Relaxed crystal structures

Ga2Ti2O7 (P21/c), relaxed in HSE06:
{"group": "P2_1/c", "cell": {"a": 5.208, "b": 9.876, "c": 5.512, "beta": 99.83}, "sites": [["Ga", "4e", 0.3288, 0.1899, 0.661], ["Ti", "4e", 0.168, 0.6121, 0.3274], ["O", "2a", 0, 0, 0], ["O", "4e", 0.093, 0.2212, 0.3432], ["O", "4e", 0.3063, 0.0047, 0.6517], ["O", "4e", 0.4366, 0.7145, 0.5117]]}

AgGa7Ti8O28 (P1), relaxed in HSE06:
{"group": "P1", "cell": {"a": 6.888, "b": 9.943, "c": 8.281, "alpha": 89.88, "beta": 86.77, "gamma": 89.63}, "sites": [["Ag", "1a", 0.5072, 0.1742, 0.1206], ["Ga", "1a", 0.9949, 0.1904, 0.6615], ["Ga", "1a", 0.7554, 0.6934, 0.0847], ["Ga", "1a", 0.2513, 0.6877, 0.5912], ["Ga", "1a", 0.5038, 0.8145, 0.8339], ["Ga", "1a", 0.0085, 0.8065, 0.3354], ["Ga", "1a", 0.74, 0.3079, 0.4149], ["Ga", "1a", 0.2378, 0.3205, 0.9022], ["Ti", "1a", 0.2501, 0.6088, 0.0848], ["Ti", "1a", 0.7469, 0.6152, 0.5693], ["Ti", "1a", 0.0069, 0.1052, 0.1695], ["Ti", "1a", 0.5016, 0.1177, 0.6651], ["Ti", "1a", 0.7596, 0.4019, 0.913], ["Ti", "1a", 0.2564, 0.3852, 0.4256], ["Ti", "1a", 0.4986, 0.8789, 0.3474], ["Ti", "1a", 0.996, 0.8893, 0.8293], ["O", "1a", -0.015, -0.0035, 0.0038], ["O", "1a", 0.5053, -0.0019, 0.506], ["O", "1a", 0.2648, 0.4905, 0.2464], ["O", "1a", 0.7568, 0.5119, 0.7444], ["O", "1a", 0.2276, 0.2036, 0.0902], ["O", "1a", 0.7224, 0.2212, 0.6279], ["O", "1a", 0.0359, 0.7206, 0.1297], ["O", "1a", 0.5304, 0.7249, 0.6235], ["O", "1a", 0.7792, 0.7846, 0.8784], ["O", "1a", 0.2821, 0.7719, 0.3813], ["O", "1a", 0.4677, 0.2808, 0.4106], ["O", "1a", 0.965, 0.2834, 0.869], ["O", "1a", 0.4666, 0.9883, 0.188], ["O", "1a", 0.9818, 0.0063, 0.6748], ["O", "1a", 0.7829, 0.5103, 0.0743], ["O", "1a", 0.2609, 0.5053, 0.5811], ["O", "1a", 0.5153, 1.0015, 0.8257], ["O", "1a", 0.0244, 0.9903, 0.3256], ["O", "1a", 0.7374, 0.4935, 0.4193], ["O", "1a", 0.2112, 0.5026, 0.9229], ["O", "1a", 0.4746, 0.7116, 0.0335], ["O", "1a", 0.9716, 0.7186, 0.541], ["O", "1a", 0.777, 0.2067, 0.2084], ["O", "1a", 0.2721, 0.2181, 0.7094], ["O", "1a", 0.5203, 0.3171, 0.951], ["O", "1a", 0.0258, 0.2785, 0.4523], ["O", "1a", 0.7256, 0.7784, 0.2932], ["O", "1a", 0.2238, 0.7885, 0.7886]]}

CuGa7Ti8O28 (P1), relaxed in HSE06:
{"group": "P1", "cell": {"a": 6.851, "b": 9.886, "c": 8.221, "alpha": 89.17, "beta": 87.38, "gamma": 89.73}, "sites": [["Cu", "1a", 0.5015, 0.1796, 0.1293], ["Ga", "1a", 0.9931, 0.1906, 0.6656], ["Ga", "1a", 0.7555, 0.6918, 0.0857], ["Ga", "1a", 0.2523, 0.6865, 0.589], ["Ga", "1a", 0.5043, 0.8148, 0.8324], ["Ga", "1a", 0.006, 0.8092, 0.3348], ["Ga", "1a", 0.7356, 0.3073, 0.4121], ["Ga", "1a", 0.2437, 0.3175, 0.9086], ["Ti", "1a", 0.2494, 0.6102, 0.0834], ["Ti", "1a", 0.7469, 0.6114, 0.5772], ["Ti", "1a", 0.0025, 0.1109, 0.1659], ["Ti", "1a", 0.4993, 0.1187, 0.6613], ["Ti", "1a", 0.7612, 0.3943, 0.9257], ["Ti", "1a", 0.254, 0.3823, 0.4258], ["Ti", "1a", 0.499, 0.8853, 0.3385], ["Ti", "1a", 0.9988, 0.8882, 0.8302], ["O", "1a", 0.9935, 0.9988, 0.0018], ["O", "1a", 0.5117, 0.9951, 0.5046], ["O", "1a", 0.2654, 0.4916, 0.2475], ["O", "1a", 0.7579, 0.504, 0.7531], ["O", "1a", 0.238, 0.2057, 0.1057], ["O", "1a", 0.7212, 0.2227, 0.6319], ["O", "1a", 0.0354, 0.7225, 0.1278], ["O", "1a", 0.5305, 0.7205, 0.6264], ["O", "1a", 0.7802, 0.783, 0.8764], ["O", "1a", 0.2811, 0.7772, 0.3793], ["O", "1a", 0.4639, 0.2732, 0.4104], ["O", "1a", 0.9685, 0.2765, 0.8807], ["O", "1a", 0.4728, 1.0045, 0.1835], ["O", "1a", 0.9839, 0.0052, 0.6721], ["O", "1a", 0.7846, 0.5076, 0.0828], ["O", "1a", 0.2596, 0.5027, 0.5804], ["O", "1a", 0.5127, 0.0021, 0.824], ["O", "1a", 0.0168, 0.9949, 0.3237], ["O", "1a", 0.7282, 0.4935, 0.424], ["O", "1a", 0.2153, 0.5009, 0.9226], ["O", "1a", 0.4752, 0.7141, 0.0366], ["O", "1a", 0.9716, 0.7163, 0.5405], ["O", "1a", 0.7607, 0.2092, 0.2001], ["O", "1a", 0.2704, 0.221, 0.7099], ["O", "1a", 0.522, 0.3065, 0.9636], ["O", "1a", 0.0196, 0.2781, 0.4498], ["O", "1a", 0.7251, 0.7826, 0.2899], ["O", "1a", 0.2246, 0.7857, 0.7888]]}

Ga8Ti7RuO28 (P1), relaxed in HSE06:
{"group": "P1", "cell": {"a": 6.963, "b": 9.841, "c": 8.1, "alpha": 87.81, "beta": 87.01, "gamma": 89.88}, "sites": [["Ga", "1a", 0.4949, 0.1899, 0.1661], ["Ga", "1a", 0.9988, 0.1968, 0.6605], ["Ga", "1a", 0.7507, 0.6867, 0.0988], ["Ga", "1a", 0.2517, 0.6858, 0.5969], ["Ga", "1a", 0.5193, 0.8211, 0.8293], ["Ga", "1a", 0.0093, 0.8108, 0.3419], ["Ga", "1a", 0.7463, 0.3175, 0.406], ["Ga", "1a", 0.2418, 0.3153, 0.9157], ["Ru", "1a", 0.2363, 0.6352, 0.0303], ["Ti", "1a", 0.74, 0.6192, 0.5682], ["Ti", "1a", -0.0007, 0.1175, 0.1767], ["Ti", "1a", 0.501, 0.1258, 0.6709], ["Ti", "1a", 0.751, 0.3897, 0.9182], ["Ti", "1a", 0.2522, 0.3986, 0.3903], ["Ti", "1a", 0.4999, 0.8891, 0.3488], ["Ti", "1a", 1.0015, 0.891, 0.8447], ["O", "1a", 0.0039, 0.0048, 0.0087], ["O", "1a", 0.5003, 0.0105, 0.5069], ["O", "1a", 0.2414, 0.5028, 0.2158], ["O", "1a", 0.7356, 0.5074, 0.7457], ["O", "1a", 0.2195, 0.2204, 0.1261], ["O", "1a", 0.722, 0.2278, 0.6224], ["O", "1a", 0.0241, 0.7277, 0.1326], ["O", "1a", 0.5282, 0.7342, 0.6241], ["O", "1a", 0.7817, 0.7874, 0.8873], ["O", "1a", 0.2778, 0.7895, 0.3886], ["O", "1a", 0.4714, 0.2855, 0.3661], ["O", "1a", 0.9669, 0.2844, 0.8708], ["O", "1a", 0.4845, 0.0029, 0.1807], ["O", "1a", 0.9895, 0.0083, 0.681], ["O", "1a", 0.7784, 0.5045, 0.0738], ["O", "1a", 0.2836, 0.5084, 0.5528], ["O", "1a", 0.517, 1.0049, 0.8335], ["O", "1a", 0.0039, 0.9965, 0.3384], ["O", "1a", 0.7313, 0.5029, 0.4128], ["O", "1a", 0.2184, 0.503, 0.8869], ["O", "1a", 0.476, 0.7134, 0.0312], ["O", "1a", 0.9739, 0.7134, 0.5503], ["O", "1a", 0.7747, 0.22, 0.2034], ["O", "1a", 0.273, 0.2215, 0.7125], ["O", "1a", 0.522, 0.2908, 0.9578], ["O", "1a", 0.0252, 0.2901, 0.4485], ["O", "1a", 0.72, 0.778, 0.3026], ["O", "1a", 0.2238, 0.7742, 0.8119]]}

Ga8Ti7OsO28 (P1), relaxed in HSE06:
{"group": "P1", "cell": {"a": 6.965, "b": 9.843, "c": 8.117, "alpha": 87.7, "beta": 87.21, "gamma": 89.78}, "sites": [["Ga", "1a", 0.4949, 0.1899, 0.1661], ["Ga", "1a", 0.998, 0.197, 0.6608], ["Ga", "1a", 0.7501, 0.6876, 0.101], ["Ga", "1a", 0.2531, 0.685, 0.5977], ["Ga", "1a", 0.5233, 0.8228, 0.828], ["Ga", "1a", 0.0072, 0.8111, 0.3461], ["Ga", "1a", 0.7469, 0.3177, 0.4049], ["Ga", "1a", 0.2414, 0.3146, 0.9153], ["Os", "1a", 0.2347, 0.6367, 0.0308], ["Ti", "1a", 0.7403, 0.6184, 0.5694], ["Ti", "1a", 0.9993, 0.1167, 0.1745], ["Ti", "1a", 0.5013, 0.1269, 0.6709], ["Ti", "1a", 0.7506, 0.3894, 0.9198], ["Ti", "1a", 0.2515, 0.3985, 0.3907], ["Ti", "1a", 0.4987, 0.8896, 0.3509], ["Ti", "1a", 0.0032, 0.8905, 0.8433], ["O", "1a", 0.0076, 0.0026, 0.0081], ["O", "1a", 0.4987, 0.011, 0.5083], ["O", "1a", 0.2359, 0.5027, 0.2166], ["O", "1a", 0.7351, 0.5062, 0.7464], ["O", "1a", 0.2193, 0.2196, 0.1257], ["O", "1a", 0.7219, 0.228, 0.6211], ["O", "1a", 0.0212, 0.7249, 0.1407], ["O", "1a", 0.5296, 0.7345, 0.6247], ["O", "1a", 0.7839, 0.7873, 0.8889], ["O", "1a", 0.2766, 0.7902, 0.3909], ["O", "1a", 0.4722, 0.2863, 0.3645], ["O", "1a", 0.9659, 0.2831, 0.8715], ["O", "1a", 0.4845, 0.0031, 0.1821], ["O", "1a", 0.9895, 0.0084, 0.6804], ["O", "1a", 0.7767, 0.5053, 0.0741], ["O", "1a", 0.2863, 0.5085, 0.552], ["O", "1a", 0.5206, 0.0064, 0.8335], ["O", "1a", 0.0023, 0.9968, 0.3374], ["O", "1a", 0.7321, 0.5032, 0.4135], ["O", "1a", 0.2183, 0.5018, 0.8866], ["O", "1a", 0.4761, 0.7157, 0.0293], ["O", "1a", 0.9736, 0.7134, 0.5538], ["O", "1a", 0.7756, 0.2205, 0.2024], ["O", "1a", 0.2724, 0.2216, 0.7126], ["O", "1a", 0.522, 0.2905, 0.9581], ["O", "1a", 0.025, 0.2906, 0.4496], ["O", "1a", 0.7177, 0.7782, 0.3049], ["O", "1a", 0.2263, 0.7739, 0.8124]]}

Ga8Ti7WO28 (P1), relaxed in HSE06:
{"group": "P1", "cell": {"a": 6.963, "b": 9.876, "c": 8.143, "alpha": 87.47, "beta": 87.26, "gamma": 89.83}, "sites": [["Ga", "1a", 0.4949, 0.1899, 0.1661], ["Ga", "1a", 0.9953, 0.1927, 0.6621], ["Ga", "1a", 0.7512, 0.6877, 0.0989], ["Ga", "1a", 0.2526, 0.6845, 0.5952], ["Ga", "1a", 0.5241, 0.8173, 0.8276], ["Ga", "1a", 0.0046, 0.812, 0.3436], ["Ga", "1a", 0.7471, 0.3154, 0.4056], ["Ga", "1a", 0.2447, 0.3096, 0.91], ["W", "1a", 0.2366, 0.629, 0.0396], ["Ti", "1a", 0.7406, 0.6152, 0.5686], ["Ti", "1a", 0.9987, 0.1159, 0.1691], ["Ti", "1a", 0.5005, 0.1206, 0.6671], ["Ti", "1a", 0.7542, 0.3877, 0.9204], ["Ti", "1a", 0.2516, 0.394, 0.4011], ["Ti", "1a", 0.498, 0.8879, 0.3454], ["Ti", "1a", 0.0048, 0.8883, 0.8414], ["O", "1a", 0.0045, 0.0017, 0.0045], ["O", "1a", 0.4982, 0.006, 0.505], ["O", "1a", 0.232, 0.5007, 0.2264], ["O", "1a", 0.7406, 0.5019, 0.7444], ["O", "1a", 0.2198, 0.2177, 0.1225], ["O", "1a", 0.7206, 0.2224, 0.6194], ["O", "1a", 0.0199, 0.7277, 0.1383], ["O", "1a", 0.5291, 0.7293, 0.6256], ["O", "1a", 0.787, 0.7847, 0.8836], ["O", "1a", 0.2761, 0.7875, 0.3868], ["O", "1a", 0.4712, 0.2833, 0.3658], ["O", "1a", 0.9658, 0.2781, 0.8711], ["O", "1a", 0.4865, 0.0036, 0.1789], ["O", "1a", 0.991, 0.005, 0.6771], ["O", "1a", 0.7823, 0.5056, 0.0715], ["O", "1a", 0.2855, 0.5065, 0.5579], ["O", "1a", 0.5176, 0.0006, 0.8301], ["O", "1a", 0.004, 0.9972, 0.3331], ["O", "1a", 0.7291, 0.5004, 0.4135], ["O", "1a", 0.2241, 0.4937, 0.8925], ["O", "1a", 0.4816, 0.7152, 0.0327], ["O", "1a", 0.9735, 0.7111, 0.5491], ["O", "1a", 0.7766, 0.221, 0.203], ["O", "1a", 0.2734, 0.2174, 0.7092], ["O", "1a", 0.5254, 0.289, 0.9583], ["O", "1a", 0.0243, 0.2898, 0.454], ["O", "1a", 0.7163, 0.7772, 0.3044], ["O", "1a", 0.2248, 0.77, 0.8104]]}

Ga7RhTi8O28 (P1), relaxed in HSE06:
{"group": "P1", "cell": {"a": 6.887, "b": 9.749, "c": 8.363, "alpha": 89.7, "beta": 86.19, "gamma": 89.9}, "sites": [["Rh", "1a", 0.4907, 0.2299, 0.1732], ["Ga", "1a", 0.9946, 0.1907, 0.6683], ["Ga", "1a", 0.7518, 0.6903, 0.0847], ["Ga", "1a", 0.2551, 0.6991, 0.5801], ["Ga", "1a", 0.5009, 0.8106, 0.8338], ["Ga", "1a", 0.0032, 0.8132, 0.3304], ["Ga", "1a", 0.7511, 0.312, 0.4261], ["Ga", "1a", 0.2408, 0.3107, 0.9089], ["Ti", "1a", 0.2571, 0.6066, 0.093], ["Ti", "1a", 0.7472, 0.6148, 0.5761], ["Ti", "1a", -0.0029, 0.1181, 0.1645], ["Ti", "1a", 0.5014, 0.116, 0.6642], ["Ti", "1a", 0.7444, 0.3861, 0.9081], ["Ti", "1a", 0.2621, 0.3852, 0.4352], ["Ti", "1a", 0.4979, 0.9024, 0.3227], ["Ti", "1a", 0.9947, 0.8902, 0.8303], ["O", "1a", -0.0001, 0.001, -0.0005], ["O", "1a", 0.5154, -0.0068, 0.5025], ["O", "1a", 0.2974, 0.4854, 0.2528], ["O", "1a", 0.7649, 0.5007, 0.7411], ["O", "1a", 0.2116, 0.2302, 0.1204], ["O", "1a", 0.7227, 0.2248, 0.633], ["O", "1a", 0.0303, 0.7064, 0.1373], ["O", "1a", 0.531, 0.7205, 0.6302], ["O", "1a", 0.78, 0.779, 0.8793], ["O", "1a", 0.2835, 0.786, 0.3725], ["O", "1a", 0.4683, 0.2602, 0.414], ["O", "1a", 0.9651, 0.2775, 0.8779], ["O", "1a", 0.4835, 1.0332, 0.1793], ["O", "1a", 0.9754, 0.0042, 0.6717], ["O", "1a", 0.7415, 0.5028, 0.0666], ["O", "1a", 0.2652, 0.5108, 0.5811], ["O", "1a", 0.5138, 0.9976, 0.8193], ["O", "1a", 0.0199, 1.0011, 0.3196], ["O", "1a", 0.7189, 0.4984, 0.4211], ["O", "1a", 0.232, 0.4977, 0.9325], ["O", "1a", 0.4658, 0.7241, 0.0395], ["O", "1a", 0.9716, 0.7191, 0.5307], ["O", "1a", 0.7769, 0.2292, 0.2204], ["O", "1a", 0.2693, 0.2181, 0.7071], ["O", "1a", 0.5205, 0.2769, 0.9353], ["O", "1a", 0.0277, 0.29, 0.4669], ["O", "1a", 0.7219, 0.7943, 0.2779], ["O", "1a", 0.2201, 0.7889, 0.7827]]}

Ga7Ti8IrO28 (P1), relaxed in HSE06:
{"group": "P1", "cell": {"a": 6.864, "b": 9.742, "c": 8.416, "alpha": 88.83, "beta": 85.52, "gamma": 89.13}, "sites": [["Ir", "1a", 0.4688, 0.2432, 0.1888], ["Ga", "1a", 0.9899, 0.192, 0.6754], ["Ga", "1a", 0.7601, 0.6897, 0.0849], ["Ga", "1a", 0.2578, 0.7048, 0.5781], ["Ga", "1a", 0.501, 0.8091, 0.8329], ["Ga", "1a", 0.0067, 0.8127, 0.3283], ["Ga", "1a", 0.75, 0.3141, 0.4333], ["Ga", "1a", 0.2316, 0.3085, 0.9123], ["Ti", "1a", 0.2669, 0.5957, 0.0909], ["Ti", "1a", 0.7511, 0.6138, 0.5803], ["Ti", "1a", 0.9772, 0.1189, 0.1613], ["Ti", "1a", 0.4978, 0.1151, 0.6599], ["Ti", "1a", 0.7354, 0.3861, 0.917], ["Ti", "1a", 0.2625, 0.3814, 0.4343], ["Ti", "1a", 0.5049, 0.9076, 0.3198], ["Ti", "1a", 0.9947, 0.8916, 0.8302], ["O", "1a", 0.9958, -0.0014, 0.9995], ["O", "1a", 0.5221, 0.9905, 0.5024], ["O", "1a", 0.3413, 0.4585, 0.234], ["O", "1a", 0.7624, 0.4978, 0.7457], ["O", "1a", 0.1927, 0.2297, 0.1255], ["O", "1a", 0.718, 0.2253, 0.64], ["O", "1a", 0.0406, 0.6959, 0.1461], ["O", "1a", 0.533, 0.7197, 0.632], ["O", "1a", 0.7829, 0.7784, 0.8803], ["O", "1a", 0.2867, 0.7927, 0.3716], ["O", "1a", 0.4637, 0.2535, 0.4335], ["O", "1a", 0.955, 0.2729, 0.8862], ["O", "1a", 0.5011, 0.0421, 0.1801], ["O", "1a", 0.9765, 0.0058, 0.6706], ["O", "1a", 0.7508, 0.5041, 0.0676], ["O", "1a", 0.2648, 0.5169, 0.5634], ["O", "1a", 0.5094, 0.9963, 0.8169], ["O", "1a", 0.0061, 0.002, 0.3159], ["O", "1a", 0.7189, 0.5004, 0.4265], ["O", "1a", 0.2248, 0.4974, 0.9288], ["O", "1a", 0.4657, 0.7174, 0.0348], ["O", "1a", 0.972, 0.7211, 0.5302], ["O", "1a", 0.7631, 0.2387, 0.2284], ["O", "1a", 0.2636, 0.2186, 0.7135], ["O", "1a", 0.5068, 0.2815, 0.9494], ["O", "1a", 0.0257, 0.2925, 0.4732], ["O", "1a", 0.7259, 0.7944, 0.2716], ["O", "1a", 0.2203, 0.7889, 0.7808]]}

PbGa8Ti7O28 (P1), relaxed in HSE06:
{"group": "P1", "cell": {"a": 6.893, "b": 9.989, "c": 8.287, "alpha": 89.29, "beta": 86.87, "gamma": 90.3}, "sites": [["Ga", "1a", 0.4949, 0.1899, 0.1661], ["Ga", "1a", 0.9865, 0.188, 0.667], ["Ga", "1a", 0.7445, 0.695, 0.0835], ["Ga", "1a", 0.2468, 0.6888, 0.5819], ["Ga", "1a", 0.5048, 0.8111, 0.8251], ["Ga", "1a", -0.0044, 0.8136, 0.3386], ["Ga", "1a", 0.7414, 0.309, 0.4147], ["Ga", "1a", 0.248, 0.3013, 0.9107], ["Pb", "1a", 0.2218, 0.6097, 0.0524], ["Ti", "1a", 0.7374, 0.6085, 0.573], ["Ti", "1a", -0.005, 0.1113, 0.1659], ["Ti", "1a", 0.4944, 0.108, 0.6611], ["Ti", "1a", 0.754, 0.3907, 0.917], ["Ti", "1a", 0.2447, 0.3851, 0.4154], ["Ti", "1a", 0.4904, 0.8873, 0.3262], ["Ti", "1a", 0.9932, 0.8899, 0.8318], ["O", "1a", -0.0164, 0.0038, -0.0035], ["O", "1a", 0.4929, -0.0042, 0.4952], ["O", "1a", 0.206, 0.4762, 0.2404], ["O", "1a", 0.7448, 0.497, 0.7425], ["O", "1a", 0.2182, 0.2107, 0.1147], ["O", "1a", 0.7098, 0.2168, 0.6217], ["O", "1a", 0.0154, 0.7432, 0.123], ["O", "1a", 0.5246, 0.7197, 0.6237], ["O", "1a", 0.7786, 0.7809, 0.8703], ["O", "1a", 0.2713, 0.7805, 0.3746], ["O", "1a", 0.4637, 0.2766, 0.3705], ["O", "1a", 0.9619, 0.2779, 0.8715], ["O", "1a", 0.4838, 0.0059, 0.1712], ["O", "1a", 0.977, 0.0034, 0.6725], ["O", "1a", 0.7895, 0.514, 0.0633], ["O", "1a", 0.273, 0.509, 0.5575], ["O", "1a", 0.5131, 0.9938, 0.8197], ["O", "1a", 0.0111, 0.9962, 0.3244], ["O", "1a", 0.7214, 0.4928, 0.4186], ["O", "1a", 0.2477, 0.4815, 0.8736], ["O", "1a", 0.4748, 0.7253, 0.034], ["O", "1a", 0.9646, 0.7119, 0.5359], ["O", "1a", 0.7762, 0.2178, 0.2123], ["O", "1a", 0.271, 0.2083, 0.7112], ["O", "1a", 0.5298, 0.289, 0.967], ["O", "1a", 0.0183, 0.2834, 0.4672], ["O", "1a", 0.7133, 0.7818, 0.2909], ["O", "1a", 0.2152, 0.779, 0.7893]]}

Ga7RhTi8O28 (P1), relaxed in r2SCAN:
{"group": "P1", "cell": {"a": 10.449, "b": 9.698, "c": 5.571, "alpha": 89.05, "beta": 100.07, "gamma": 90.42}, "sites": [["Rh", "1a", 0.1535, 0.2319, 0.6651], ["Ga", "1a", 0.6608, 0.1922, 0.6563], ["Ga", "1a", 0.3365, 0.6929, 0.8296], ["Ga", "1a", 0.8365, 0.6935, 0.8564], ["Ga", "1a", 0.3362, 0.8105, 0.3249], ["Ga", "1a", 0.8352, 0.8121, 0.354], ["Ga", "1a", 0.1628, 0.3121, 0.1647], ["Ga", "1a", 0.6656, 0.3109, 0.1564], ["Ti", "1a", 0.0828, 0.6049, 0.3614], ["Ti", "1a", 0.5869, 0.616, 0.3266], ["Ti", "1a", 0.4116, 0.1194, 0.1598], ["Ti", "1a", 0.9213, 0.1146, 0.1589], ["Ti", "1a", 0.4133, 0.3852, 0.6632], ["Ti", "1a", 0.9132, 0.3771, 0.6964], ["Ti", "1a", 0.0907, 0.897, 0.822], ["Ti", "1a", 0.5819, 0.8878, 0.8288], ["O", "1a", 0.0109, 0.9808, 0.0322], ["O", "1a", 0.4931, 0.0038, -0.014], ["O", "1a", 0.042, 0.4735, 0.5769], ["O", "1a", 0.4996, 0.4992, 0.4927], ["O", "1a", 0.0382, 0.2314, 0.3452], ["O", "1a", 0.5477, 0.2213, 0.3372], ["O", "1a", 0.456, 0.7237, 0.1461], ["O", "1a", 0.9434, 0.7018, 0.1895], ["O", "1a", 0.4543, 0.7777, 0.6443], ["O", "1a", 0.955, 0.7792, 0.6701], ["O", "1a", 0.0221, 0.2489, 0.891], ["O", "1a", 0.5448, 0.2784, 0.8411], ["O", "1a", 0.1568, 0.0329, 0.6667], ["O", "1a", 0.6563, 0.0041, 0.6524], ["O", "1a", 0.3385, 0.5049, 0.8282], ["O", "1a", 0.8423, 0.5052, 0.8425], ["O", "1a", 0.3434, 0.9984, 0.3358], ["O", "1a", 0.8493, 1.0002, 0.3452], ["O", "1a", 0.1434, 0.4994, 0.1552], ["O", "1a", 0.6559, 0.4994, 0.1489], ["O", "1a", 0.2155, 0.7242, 0.5042], ["O", "1a", 0.7171, 0.7183, 0.5244], ["O", "1a", 0.2806, 0.2355, 0.9827], ["O", "1a", 0.7797, 0.218, 0.981], ["O", "1a", 0.2903, 0.2768, 0.4574], ["O", "1a", 0.7803, 0.2891, 0.4862], ["O", "1a", 0.2237, 0.789, 0.0001], ["O", "1a", 0.7186, 0.7887, 0.0223]]}

Ga7Ti8SbO28 (P1), relaxed in HSE06:
{"group": "P1", "cell": {"a": 6.908, "b": 9.878, "c": 8.355, "alpha": 94.05, "beta": 85.92, "gamma": 87.85}, "sites": [["Sb", "1a", 0.5292, 0.1482, 0.1173], ["Ga", "1a", 1.0156, 0.183, 0.6433], ["Ga", "1a", 0.7439, 0.6942, 0.0844], ["Ga", "1a", 0.2497, 0.6865, 0.5913], ["Ga", "1a", 0.4928, 0.8158, 0.8447], ["Ga", "1a", -0.0159, 0.8092, 0.349], ["Ga", "1a", 0.7633, 0.3049, 0.4026], ["Ga", "1a", 0.2464, 0.3124, 0.9003], ["Ti", "1a", 0.2497, 0.6117, 0.0884], ["Ti", "1a", 0.7487, 0.6125, 0.5764], ["Ti", "1a", 1.0636, 0.1017, 0.2048], ["Ti", "1a", 0.5321, 0.1228, 0.693], ["Ti", "1a", 0.7578, 0.3947, 0.8917], ["Ti", "1a", 0.278, 0.3835, 0.4021], ["Ti", "1a", 0.4682, 0.8885, 0.3576], ["Ti", "1a", 0.9872, 0.8958, 0.8475], ["O", "1a", 1.025, -0.0053, 1.0266], ["O", "1a", 0.5148, 0.9983, 0.5256], ["O", "1a", 0.2623, 0.4975, 0.2451], ["O", "1a", 0.7782, 0.5119, 0.739], ["O", "1a", 0.259, 0.2211, 0.092], ["O", "1a", 0.7435, 0.2217, 0.5987], ["O", "1a", 0.0193, 0.7123, 0.1427], ["O", "1a", 0.5269, 0.7222, 0.6346], ["O", "1a", 0.7728, 0.7907, 0.8946], ["O", "1a", 0.2734, 0.7746, 0.3957], ["O", "1a", 0.4999, 0.2731, 0.3406], ["O", "1a", 0.9809, 0.2873, 0.8515], ["O", "1a", 0.3668, 0.0061, 0.2262], ["O", "1a", 0.9607, 0.0109, 0.7008], ["O", "1a", 0.7429, 0.5082, 0.0629], ["O", "1a", 0.2834, 0.5012, 0.5685], ["O", "1a", 0.5111, 1.0041, 0.8504], ["O", "1a", -0.0068, -0.0083, 0.3571], ["O", "1a", 0.7416, 0.4903, 0.4164], ["O", "1a", 0.2321, 0.4983, 0.9223], ["O", "1a", 0.4584, 0.7241, 0.0395], ["O", "1a", 0.9644, 0.7159, 0.5399], ["O", "1a", 0.8613, 0.221, 0.2088], ["O", "1a", 0.2898, 0.2044, 0.6969], ["O", "1a", 0.5434, 0.2853, 0.8892], ["O", "1a", 0.0765, 0.2675, 0.4459], ["O", "1a", 0.7007, 0.7949, 0.2888], ["O", "1a", 0.2134, 0.7889, 0.7926]]}

Ga8Ti7OsO28 (P1), relaxed in r2SCAN:
{"group": "P1", "cell": {"a": 6.904, "b": 10.007, "c": 8.016, "alpha": 96.3, "beta": 87.44, "gamma": 89.92}, "sites": [["Ga", "1a", 0.4949, 0.1899, 0.1681], ["Ga", "1a", 0.9893, 0.1953, 0.6716], ["Ga", "1a", 0.7564, 0.6998, 0.0873], ["Ga", "1a", 0.2475, 0.6996, 0.5865], ["Ga", "1a", 0.4858, 0.8254, 0.8563], ["Ga", "1a", 0.983, 0.8312, 0.3651], ["Ga", "1a", 0.7222, 0.3226, 0.4405], ["Ga", "1a", 0.2336, 0.3158, 0.9425], ["Os", "1a", 0.2598, 0.6224, 0.1325], ["Ti", "1a", 0.748, 0.6278, 0.6124], ["Ti", "1a", 0.0045, 0.1201, 0.2073], ["Ti", "1a", 0.5048, 0.1201, 0.7039], ["Ti", "1a", 0.7263, 0.3959, 0.9232], ["Ti", "1a", 0.214, 0.3938, 0.4093], ["Ti", "1a", 0.4732, 0.895, 0.3229], ["Ti", "1a", 0.9736, 0.8977, 0.8265], ["O", "1a", -0.0171, 0.0057, 1.0206], ["O", "1a", 0.4798, 0.0056, 0.5141], ["O", "1a", 0.1314, 0.4926, 0.2512], ["O", "1a", 0.7342, 0.5099, 0.7658], ["O", "1a", 0.2104, 0.2309, 0.1432], ["O", "1a", 0.7045, 0.2389, 0.6434], ["O", "1a", 0.0271, 0.7319, 0.1492], ["O", "1a", 0.5178, 0.7239, 0.6359], ["O", "1a", 0.7741, 0.7756, 0.879], ["O", "1a", 0.2704, 0.7655, 0.3676], ["O", "1a", 0.4555, 0.3063, 0.3757], ["O", "1a", 0.9651, 0.3076, 0.8864], ["O", "1a", 0.4482, 0.0115, 0.1777], ["O", "1a", 0.9384, 0.0176, 0.6849], ["O", "1a", 0.7384, 0.5184, 0.0957], ["O", "1a", 0.2299, 0.5178, 0.5827], ["O", "1a", 0.5415, 1.0019, 0.8466], ["O", "1a", 0.0457, 0.0071, 0.357], ["O", "1a", 0.7435, 0.505, 0.4401], ["O", "1a", 0.3234, 0.4909, 0.9594], ["O", "1a", 0.4647, 0.7442, 0.0584], ["O", "1a", 0.9629, 0.7448, 0.5649], ["O", "1a", 0.7631, 0.2065, 0.2346], ["O", "1a", 0.2623, 0.2055, 0.7319], ["O", "1a", 0.5272, 0.2668, 0.9628], ["O", "1a", 0.0138, 0.2775, 0.4685], ["O", "1a", 0.7172, 0.8131, 0.2966], ["O", "1a", 0.2166, 0.8144, 0.7941]]}
